Relaxed surfaces of ThN (Fm-3m)

Miller indices refer to the conventional cell with roughly a = 5.2 Å. A slab's termination, or an adsorbate's site, needn't be the most stable one. Unless it was free, the lattice is the bulk crystal's, which may come from another functional.

A (100) slab (4 N and 4 Th atoms), relaxed in RPBE:
8
Lattice="3.6753 0 0 0 3.6753 0 0 0 23.4166" pbc="T T F"
N 0 0 7.923
Th 1.838 1.838 7.912
N 1.838 1.838 10.267
Th 0 0 10.468
Th 1.838 1.838 12.949
N 0 0 13.15
Th 0 0 15.504
N 1.838 1.838 15.494

A (100) slab with H added as an adsorbate (1 H, 16 N and 16 Th atoms), relaxed in RPBE with the first 16 atoms held:
33
Lattice="7.3507 0 0 0 7.3507 0 0 0 23.4166" pbc="T T F"
N 0 0 6.673
N 3.675 0 6.673
Th 1.838 1.838 6.662
Th 5.513 1.838 6.662
N 0 3.675 6.673
N 3.675 3.675 6.673
Th 1.838 5.513 6.662
Th 5.513 5.513 6.662
N 1.838 1.838 9.017
N 5.513 1.838 9.017
N 1.838 5.513 9.017
N 5.513 5.513 9.017
Th 0 0 9.218
Th 3.675 0 9.218
Th 0 3.675 9.218
Th 3.675 3.675 9.218
Th 1.837 1.827 11.691
Th 5.512 1.824 11.715
Th 1.837 5.524 11.691
Th 5.512 5.527 11.715
N 0.005 3.676 11.923
N 3.669 3.676 11.924
N 3.684 0 11.962
N 7.341 0.001 11.961
N 1.832 2.002 14.111
N 1.843 5.347 14.111
N 5.518 1.808 14.249
N 5.506 5.542 14.249
Th 0.047 0.002 14.344
Th 0.008 3.677 14.256
Th 3.667 3.674 14.256
Th 3.626 7.348 14.344
H 1.836 7.35 15.983

A (100) slab with N added as an adsorbate (17 N and 16 Th atoms), relaxed in RPBE with the first 16 atoms held:
33
Lattice="7.3507 0 0 0 7.3507 0 0 0 23.4166" pbc="T T F"
N 0 0 6.673
N 3.675 0 6.673
Th 1.838 1.838 6.662
Th 5.513 1.838 6.662
N 0 3.675 6.673
N 3.675 3.675 6.673
Th 1.838 5.513 6.662
Th 5.513 5.513 6.662
N 1.838 1.838 9.017
N 5.513 1.838 9.017
N 1.838 5.513 9.017
N 5.513 5.513 9.017
Th 0 0 9.218
Th 3.675 0 9.218
Th 0 3.675 9.218
Th 3.675 3.675 9.218
Th 1.838 1.838 11.663
Th 5.513 1.838 11.706
Th 1.838 5.513 11.706
Th 5.513 5.513 11.72
N 3.688 3.688 11.949
N 7.338 3.688 11.949
N 3.688 7.338 11.949
N 7.338 7.338 11.949
N 1.838 1.838 13.944
N 5.513 1.838 14.232
N 1.838 5.513 14.232
Th 0.023 0.023 14.315
Th 3.653 0.023 14.315
Th 0.023 3.653 14.315
Th 3.653 3.653 14.315
N 5.513 5.513 14.27
N 1.838 1.838 15.339

A (100) slab with N added as an adsorbate (17 N and 16 Th atoms), relaxed in RPBE with the first 16 atoms held:
33
Lattice="7.3507 0 0 0 7.3507 0 0 0 23.4166" pbc="T T F"
N 0 0 6.673
N 3.675 0 6.673
Th 1.838 1.838 6.662
Th 5.513 1.838 6.662
N 0 3.675 6.673
N 3.675 3.675 6.673
Th 1.838 5.513 6.662
Th 5.513 5.513 6.662
N 1.838 1.838 9.017
N 5.513 1.838 9.017
N 1.838 5.513 9.017
N 5.513 5.513 9.017
Th 0 0 9.218
Th 3.675 0 9.218
Th 0 3.675 9.218
Th 3.675 3.675 9.218
Th 1.805 1.838 11.749
Th 5.545 1.838 11.749
Th 1.808 5.513 11.711
Th 5.542 5.513 11.711
N 0 0.021 11.941
N 3.675 0.032 11.949
N 3.675 3.643 11.949
N 0 3.654 11.941
N 2.112 5.513 14.031
N 5.238 5.513 14.031
N 1.97 1.838 14.227
N 5.381 1.838 14.227
Th 3.675 3.688 14.305
Th 3.675 7.338 14.305
Th 0 3.819 14.538
Th 0 7.207 14.538
N 0 5.513 15.867

A (100) slab with N added as an adsorbate (17 N and 16 Th atoms), relaxed in RPBE with the first 16 atoms held:
33
Lattice="7.3507 0 0 0 7.3507 0 0 0 23.4166" pbc="T T F"
N 0 0 6.673
N 3.675 0 6.673
Th 1.838 1.838 6.662
Th 5.513 1.838 6.662
N 0 3.675 6.673
N 3.675 3.675 6.673
Th 1.838 5.513 6.662
Th 5.513 5.513 6.662
N 1.838 1.838 9.017
N 5.513 1.838 9.017
N 1.838 5.513 9.017
N 5.513 5.513 9.017
Th 0 0 9.218
Th 3.675 0 9.218
Th 0 3.675 9.218
Th 3.675 3.675 9.218
N 0 0 11.705
N 0 3.675 11.737
Th 1.806 1.837 11.76
Th 5.545 1.837 11.76
Th 1.806 5.513 11.76
Th 5.545 5.513 11.76
N 3.675 0 12.029
N 3.675 3.675 12.011
N 2.121 1.843 14.183
N 5.23 1.843 14.183
N 2.121 5.508 14.183
N 5.23 5.508 14.183
Th 3.675 0 14.412
Th 3.675 3.675 14.385
Th 0 1.777 15.199
Th 0 5.574 15.199
N 0 0 16.347
